Relaxed crystal structures

RbTlS (P3m1), relaxed in vdW-DF-cx:
{"group": "P3m1", "cell": {"a": 4.306, "c": 6.254}, "sites": [["Rb", "1a", 0, 0, 0], ["Tl", "1b", "1/3", "2/3", 0.459], ["S", "1c", "2/3", "1/3", 0.6857]]}

RbAuS (Cmcm), relaxed in vdW-DF-cx:
{"group": "Cmcm", "cell": {"a": 6.549, "b": 8.149, "c": 6.544}, "sites": [["Rb", "4c", 0, 0.6256, 0.25], ["Au", "4a", 0, 0, 0], ["S", "4c", 0, 0.2024, 0.25]]}

CsAuS (Cmcm), relaxed in vdW-DF-cx:
{"group": "Cmcm", "cell": {"a": 6.891, "b": 8.422, "c": 6.657}, "sites": [["Cs", "4c", 0, 0.6244, 0.25], ["Au", "4a", 0, 0, 0], ["S", "4c", 0, 0.1924, 0.25]]}

LiAuS (Cmcm), relaxed in vdW-DF-cx:
{"group": "Cmcm", "cell": {"a": 4.725, "b": 6.426, "c": 7.568}, "sites": [["Li", "4c", 0, 0.6022, 0.25], ["Au", "4a", 0, 0, 0], ["S", "4c", 0, 0.2096, 0.25]]}

LiAuS (Cmme), relaxed in vdW-DF-cx:
{"group": "Cmme", "cell": {"a": 6.272, "b": 6.905, "c": 5.206}, "sites": [["Li", "4a", 0.25, 0, 0], ["Au", "4f", 0.25, 0.25, 0.5], ["S", "4g", 0, 0.25, 0.17]]}

LiHgS (I4/mmm), relaxed in vdW-DF-cx:
{"group": "I4/mmm", "cell": {"a": 4.389, "c": 18.954}, "sites": [["Li", "4d", 0, 0.5, 0.25], ["Hg", "4e", 0, 0, 0.0688], ["S", "4e", 0, 0, 0.1923]]}

RbHgS (I4/mmm), relaxed in r2SCAN:
{"group": "I4/mmm", "cell": {"a": 4.793, "c": 21.833}, "sites": [["Rb", "4e", 0, 0, 0.3192], ["Hg", "4e", 0, 0, 0.0597], ["S", "4e", 0, 0, 0.1662]]}

CsHgS (I4/mmm), relaxed in r2SCAN:
{"group": "I4/mmm", "cell": {"a": 5.08, "c": 22.125}, "sites": [["Cs", "4e", 0, 0, 0.3218], ["Hg", "4e", 0, 0, 0.0589], ["S", "4e", 0, 0, 0.164]]}

LiHgS (I4/mmm), relaxed in r2SCAN:
{"group": "I4/mmm", "cell": {"a": 4.375, "c": 18.944}, "sites": [["Li", "4d", 0, 0.5, 0.25], ["Hg", "4e", 0, 0, 0.0686], ["S", "4e", 0, 0, 0.1919]]}

BaSeS (Cc), relaxed in vdW-DF-cx:
{"group": "Cc", "cell": {"a": 9.414, "b": 4.78, "c": 9.161, "beta": 117.94}, "sites": [["Ba", "4a", 0, 0.1336, 0.25], ["S", "4a", 0.1556, 0.3686, 0.0259], ["Se", "4a", 0.3427, 0.1378, 0.9753]]}

TlAuS (Cmcm), relaxed in vdW-DF-cx:
{"group": "Cmcm", "cell": {"a": 6.25, "b": 7.657, "c": 6.438}, "sites": [["Tl", "4c", 0, 0.6431, 0.25], ["Au", "4a", 0, 0, 0], ["S", "4c", 0, 0.2202, 0.25]]}

LiAgS (Cmcm), relaxed in vdW-DF-cx:
{"group": "Cmcm", "cell": {"a": 4.593, "b": 6.522, "c": 7.357}, "sites": [["Li", "4c", 0, 0.6113, 0.25], ["Ag", "4a", 0, 0, 0], ["S", "4c", 0, 0.235, 0.25]]}

LiCuS (Cmcm), relaxed in vdW-DF-cx:
{"group": "Cmcm", "cell": {"a": 5.2, "b": 6.614, "c": 5.27}, "sites": [["Li", "4c", 0, 0.6437, 0.25], ["Cu", "4a", 0, 0, 0], ["S", "4c", 0, 0.2627, 0.25]]}
